Relaxed point defects in ZrNbO4 (C2/m)

Each is one defect in a periodic cell, named by the atoms that it adds and removes. Nearby atoms may have rearranged, and its site needn't be the most stable one. Unless it was free, the lattice is the bulk crystal's, which may come from another functional.

One O vacancy (Nb12O47Zr12, charge +2), loosely relaxed in r2SCAN:
71
Lattice="4.369 -5.8256 6.4102 4.369 5.8256 6.4102 -9.082 -5.8256 6.4962" pbc="T T T"
O -0.007 -0.016 2.08
Nb -0.299 0.016 4.075
O 1.947 0.002 4.07
O -2.338 -3.774 4.306
O 0.115 -1.879 4.429
Zr 2.416 -1.919 4.684
Zr 2.409 1.924 4.693
Zr -4.289 -3.814 4.81
O -0.395 -3.935 6.264
O 2.395 -5.838 6.53
O 2.369 -1.761 6.582
O 2.353 1.793 6.588
O -4.332 -3.836 6.672
Zr -7.046 -5.827 8.185
Zr -0.415 -3.896 8.152
Nb 2.295 -5.809 8.496
O 1.854 -3.892 8.526
O -2.429 -0.005 8.478
O 1.857 3.893 8.548
O -2.378 -7.767 8.609
O -4.84 -5.828 8.62
O -2.382 -3.922 8.608
O 4.326 -2.204 8.585
O -4.88 -1.935 8.64
O 0.068 -1.934 8.62
Nb 2.336 -1.922 8.552
Zr -0.442 0.003 8.593
O 0.06 1.939 8.614
Nb 2.333 1.957 8.567
O 4.338 2.127 8.563
Nb -4.385 -7.774 8.667
O 0.071 -5.824 8.694
Nb -4.39 -3.869 8.673
O 1.83 0.007 8.672
O -6.651 -7.761 8.766
O -6.649 -3.893 8.763
O -0.389 -7.76 10.591
O -0.391 -3.897 10.591
O 6.292 -1.957 10.58
O -0.319 -0.003 10.65
O 4.511 0.01 10.628
O 6.303 1.962 10.588
Nb -2.667 -7.764 10.749
O -2.203 -5.828 10.747
O 2.088 -5.84 10.726
Nb -2.665 -3.882 10.746
O 2.043 -2.131 10.692
O -2.145 -1.925 10.685
Nb 4.039 -1.91 10.694
Nb -2.664 0 10.737
Nb 4.039 1.952 10.69
O -4.679 -7.761 10.802
O -4.679 -3.922 10.804
O 4.484 -3.946 10.854
Zr 6.799 0.002 11.045
Zr 0.081 -5.828 11.105
Zr 0.092 -2.019 11.212
O -2.727 -7.826 12.739
O -2.708 -3.82 12.734
O 3.957 -1.869 12.674
O -2.716 -0.009 12.698
O -0.037 -5.83 13.003
O 0.056 -1.976 13.075
Zr -2.775 -7.796 14.629
Zr -2.766 -3.861 14.623
Zr 3.953 -1.925 14.562
Nb -0.045 -5.824 14.973
O -0.499 -3.891 15.044
O -2.327 -5.827 15.139
O -0.295 -5.827 17.124
O 2.216 -3.905 17.102

One O vacancy (Nb12O47Zr12), loosely relaxed in r2SCAN:
71
Lattice="4.369 -5.8256 6.4102 4.369 5.8256 6.4102 -9.082 -5.8256 6.4962" pbc="T T T"
O -2.532 -1.911 2.132
O -0.025 -0.215 2.181
O 1.908 0.02 4.155
Nb -0.327 -3.782 4.292
O 0.183 -1.92 4.328
Nb -0.328 0.097 4.281
Zr 2.428 -1.892 4.676
Zr 2.42 1.942 4.682
Zr -4.314 -3.919 4.752
O -0.403 -3.87 6.289
O -0.424 0.023 6.281
O 2.441 -5.783 6.572
O -4.306 -4.005 6.647
O 2.454 -1.914 6.568
O 2.444 1.977 6.57
Zr -7.111 -5.843 8.201
Zr -0.405 -3.87 8.18
Zr -0.408 0.041 8.172
O 1.829 0.031 8.543
O -2.396 -7.491 8.63
Nb 2.352 -5.727 8.576
O -2.37 -4.065 8.611
Nb -4.381 -3.904 8.643
O 1.847 -3.848 8.559
O 4.322 -2.107 8.591
O -4.936 -1.972 8.616
Nb 2.332 -1.845 8.569
O -2.406 0.177 8.599
O 4.32 1.776 8.59
Nb 2.329 2.047 8.574
O 0.097 -5.801 8.729
O -6.655 -3.918 8.74
O 0.04 -1.917 8.698
O 0.053 1.978 8.704
O -6.643 -7.762 8.755
O -0.41 -7.798 10.627
O -0.387 -3.888 10.65
O 6.353 -1.926 10.568
O -0.409 -0.015 10.59
O 6.331 1.98 10.557
Nb -2.68 -7.823 10.742
O -4.672 -7.435 10.667
O 2.048 -6.006 10.686
O -4.686 -4.206 10.7
O 4.552 -3.853 10.722
O 2.048 -2.074 10.702
O -2.188 -1.954 10.7
Nb 4.046 -1.847 10.708
Nb -2.682 -0.055 10.726
O 4.55 0.024 10.726
O 2.042 1.79 10.698
O -2.161 -5.838 10.823
Nb -2.671 -3.931 10.752
Zr 0.053 -5.854 11.135
Zr 0.073 -1.945 11.148
Zr 6.781 0.037 11.09
O -2.816 -7.84 12.74
O -2.8 -3.75 12.739
O 3.953 -1.932 12.705
O -2.765 -0.031 12.715
O 0.075 -5.885 13.035
O 0.077 -1.817 13.041
Zr -2.785 -7.802 14.63
Zr -2.777 -3.882 14.629
Zr 3.952 -1.898 14.598
Nb -0.033 -5.871 15.014
O -0.58 -3.895 14.966
Nb -0.016 -1.996 15.028
O -2.317 -5.842 15.121
O -0.316 -5.669 17.135
O 2.188 -3.901 17.163

One O vacancy (Nb12O47Zr12, charge +2), loosely relaxed in HSE06:
71
Lattice="4.369 -5.8256 6.4102 4.369 5.8256 6.4102 -9.082 -5.8256 6.4962" pbc="T T T"
O -0.006 -0.01 2.077
Nb -0.301 0.014 4.05
O 1.935 0 4.074
O -2.349 -3.791 4.272
O 0.106 -1.873 4.44
Zr 2.407 -1.924 4.69
Zr 2.401 1.926 4.695
Zr -4.301 -3.809 4.82
O -0.428 -3.934 6.267
O 2.391 -5.838 6.526
O 2.392 -1.781 6.577
O 2.385 1.801 6.58
O -4.309 -3.848 6.671
Zr -0.407 -3.895 8.144
Zr -7.036 -5.828 8.179
Nb 2.302 -5.809 8.495
O 1.86 -3.891 8.51
O -2.406 -0.003 8.514
O 1.862 3.891 8.526
O -2.374 -7.791 8.641
O -4.835 -5.828 8.612
O -2.377 -3.893 8.64
O 4.337 -2.165 8.603
O -4.867 -1.934 8.627
O 0.077 -1.934 8.603
Nb 2.343 -1.924 8.558
Zr -0.423 0.002 8.614
O 1.834 0.005 8.645
O 0.071 1.936 8.596
Nb 2.338 1.959 8.564
O 4.343 2.107 8.591
Nb -4.38 -7.772 8.671
O 0.078 -5.825 8.678
Nb -4.384 -3.868 8.675
O -6.638 -7.762 8.754
O -6.636 -3.892 8.751
O -0.399 -7.758 10.609
O -0.402 -3.898 10.611
O 6.274 -1.958 10.593
O 4.492 0.008 10.641
O 6.282 1.962 10.601
O 2.08 -5.84 10.676
O 2.028 -2.101 10.668
O -2.151 -1.922 10.711
Nb 4.026 -1.911 10.688
Nb -2.68 0.001 10.739
O -0.327 -0.002 10.652
Nb 4.027 1.95 10.689
O -4.681 -7.787 10.774
Nb -2.669 -7.761 10.751
O -2.209 -5.828 10.76
O -4.683 -3.901 10.778
Nb -2.669 -3.882 10.75
O 4.477 -3.954 10.86
Zr 6.781 0.002 11.05
Zr 0.081 -5.828 11.116
Zr 0.075 -2.022 11.224
O -2.738 -7.817 12.744
O -2.727 -3.828 12.741
O 3.933 -1.877 12.674
O -2.747 -0.007 12.703
O 0.019 -5.832 13.006
O 0.071 -1.971 13.076
Zr -2.756 -7.793 14.623
Zr -2.751 -3.863 14.62
Zr 3.961 -1.929 14.552
Nb -0.025 -5.822 14.987
O -0.491 -3.893 15.032
O -2.31 -5.827 15.138
O -0.308 -5.83 17.113
O 2.214 -3.908 17.128

One Zr vacancy (Nb16O64Zr15, net moment 2 μB), relaxed in r2SCAN:
95
Lattice="2.3565 7.7675 -6.4532 4.713 0 -12.9065 -6.3815 15.5349 -19.2736" pbc="T T T"
Nb 0.363 19.376 -34.319
O 0.291 19.348 -32.342
Zr 0.332 19.361 -30.439
O -1.64 19.377 -30.006
O 1.002 17.49 -29.838
O -1.971 15.522 -29.726
Nb -2.003 19.411 -27.894
O -1.525 13.612 -27.758
O -1.464 17.461 -27.801
Nb -1.901 15.52 -27.677
O 0.139 15.546 -27.694
Zr 0.791 13.616 -27.561
Zr 0.798 17.47 -27.537
O -2.091 19.434 -25.889
O -2.279 15.571 -25.827
O 0.768 13.602 -25.627
O 0.875 17.517 -25.641
Zr -2.052 19.543 -24.004
Zr -2.099 15.521 -23.885
Nb 0.531 9.582 -23.841
O 0.245 11.691 -23.668
O 2.68 13.52 -23.654
Nb 0.676 13.566 -23.665
O 5.128 11.631 -23.572
O 0.082 15.528 -23.638
O 2.54 9.794 -23.452
O -1.636 13.581 -23.494
O -4.198 15.547 -23.481
O -1.655 17.49 -23.451
O -4.068 19.608 -23.512
O 0.584 9.712 -21.561
O 4.645 9.723 -21.624
O -2.186 15.528 -21.554
O 2.974 7.798 -21.483
O -2.065 11.642 -21.544
O 0.383 13.612 -21.493
Nb 2.382 13.619 -21.528
O 2.895 11.645 -21.394
O -3.89 17.476 -21.395
Nb 2.45 9.719 -21.312
O -3.87 13.6 -21.348
Zr -1.586 17.503 -21.208
Zr -1.599 13.555 -21.012
Nb -4.323 15.51 -21.02
O 2.361 5.85 -19.535
O 2.47 9.664 -19.467
O 5.209 7.782 -19.304
O -4.393 15.572 -19.324
O -1.7 17.423 -19.216
O -1.649 13.571 -19.13
Zr 2.308 5.787 -17.658
Zr 2.319 9.743 -17.488
Nb 5.046 7.751 -17.433
O 4.545 5.827 -17.33
O 0.351 9.682 -17.251
O 4.562 9.672 -17.264
Nb -1.643 9.695 -17.185
O 0.352 13.576 -17.21
O 2.829 7.755 -17.082
O -2.102 11.593 -17.104
O 2.812 11.665 -17.094
Nb -1.72 13.568 -17.126
O -1.745 15.53 -17.091
O -3.807 13.556 -16.917
O 2.308 5.834 -15.183
O 4.845 7.747 -15.205
O 2.315 9.698 -15.213
O 4.761 4.08 -15.102
O 0.549 7.745 -15.119
Nb 0.003 9.697 -15.075
O -4.475 11.651 -15.067
O 0.501 11.66 -15.086
Nb 0.06 13.576 -15.088
O -1.983 9.653 -14.992
O -1.921 13.658 -14.975
Zr 2.841 7.748 -14.806
Zr 2.788 3.918 -14.605
O -0.028 5.868 -13.078
O -0.146 9.691 -13.039
O 2.746 7.818 -12.843
O 2.838 3.892 -12.737
Zr -0.057 5.814 -11.193
Zr -0.16 9.736 -11.161
Nb 2.704 7.757 -10.983
O 2.258 5.881 -10.807
O 2.173 9.704 -10.801
Nb 2.744 3.877 -10.703
O 0.482 7.787 -10.651
O 2.527 7.795 -8.775
O -0.013 5.837 -8.738
O 2.362 3.863 -8.585
Zr 0.479 7.763 -8.348
Zr 0.41 3.886 -8.163
O 0.417 3.819 -6.279
Nb 0.338 3.841 -4.294
